Relaxed point defects in MgZn4Se5 (I-4m2)

Each is one defect in a periodic cell, named by the atoms that it adds and removes. Nearby atoms may have rearranged, and its site needn't be the most stable one. Unless it was free, the lattice is the bulk crystal's, which may come from another functional.

One Se vacancy (Mg9Se44Zn36, charge -1, atomic moments summing to 0.6 μB), relaxed in r2SCAN+rVV10:
89
Lattice="12.0669 0 0 0 12.0669 0 6.0334 6.0334 14.2885" pbc="T T T"
Mg 12.032 0.003 0.002
Mg 0.029 4.021 0.002
Mg 8.047 4.011 0.033
Mg 8.022 8.045 0.046
Mg 4.017 12.066 0.044
Mg 4.093 4.14 0.116
Mg 4.048 8.052 0.051
Mg 7.97 11.943 0.117
Se 12.166 6.037 1.539
Se 11.967 10.054 1.538
Se 4.028 2.044 1.556
Se 8.043 1.973 1.555
Se 12.07 2.012 1.56
Se 8.088 6.024 1.578
Se 3.988 10.059 1.601
Se 4.266 6.136 1.728
Se 7.796 9.95 1.736
Zn 10.134 6.025 2.918
Zn 2.134 6.085 2.938
Zn 9.933 9.999 2.939
Zn 1.93 10.053 2.919
Zn 2.022 2.026 2.972
Zn 6.037 2.011 2.974
Zn 10.051 1.987 2.97
Zn 6.344 6.409 3.384
Zn 5.72 9.663 3.431
Se 10.07 4.008 4.346
Se 2.053 4.054 4.345
Se 6.076 4.058 4.343
Se 10.007 8.003 4.344
Se 2.032 8.079 4.348
Se 5.996 12.032 4.348
Se 10.014 12.033 4.349
Se 2.002 12.073 4.347
Zn 7.651 7.75 5.28
Zn 4.369 8.336 5.304
Zn 12.093 4.032 5.716
Zn 12.051 8.052 5.714
Zn 12.046 12.068 5.716
Zn 8.048 3.963 5.769
Zn 4.082 4.113 5.752
Zn 7.986 11.978 5.763
Zn 4.024 12.116 5.772
Se 4.111 6.24 6.969
Se 7.953 9.849 6.975
Se 8.042 6.021 7.092
Se 12.087 6.046 7.122
Se 4.025 10.069 7.114
Se 12.049 10.056 7.126
Se 4.026 14.146 7.145
Se 12.07 14.083 7.126
Se 8.043 14.012 7.153
Zn 14.177 6.109 8.417
Zn 9.959 9.993 8.419
Zn 10.052 6.044 8.498
Zn 6.031 6.062 8.482
Zn 6.044 10.037 8.501
Zn 14.081 10.052 8.512
Zn 10.059 14.055 8.533
Zn 14.081 14.109 8.534
Zn 6.033 14.083 8.555
Se 10.05 8.039 9.924
Se 14.083 8.051 9.93
Se 6.043 12.049 9.935
Se 10.037 12.007 9.885
Se 14.078 12.076 9.918
Se 6.029 16.121 9.926
Se 10.052 16.089 9.912
Se 14.093 16.158 9.883
Se 6.038 8.043 9.971
Zn 12.066 8.041 11.336
Zn 12.055 12.046 11.312
Zn 8.056 12.055 11.338
Zn 16.086 12.058 11.329
Zn 8.047 16.099 11.328
Zn 12.074 16.112 11.309
Zn 16.081 16.104 11.326
Zn 8.064 8.048 11.368
Zn 16.079 8.032 11.362
Se 8.073 14.078 12.741
Se 12.066 14.08 12.706
Se 16.065 14.085 12.735
Se 8.036 6.027 12.765
Se 12.052 6.03 12.755
Se 16.015 6.015 12.788
Se 8.114 10.07 12.79
Se 12.075 10.056 12.751
Se 16.098 10.057 12.757
Mg 6.034 14.08 14.271
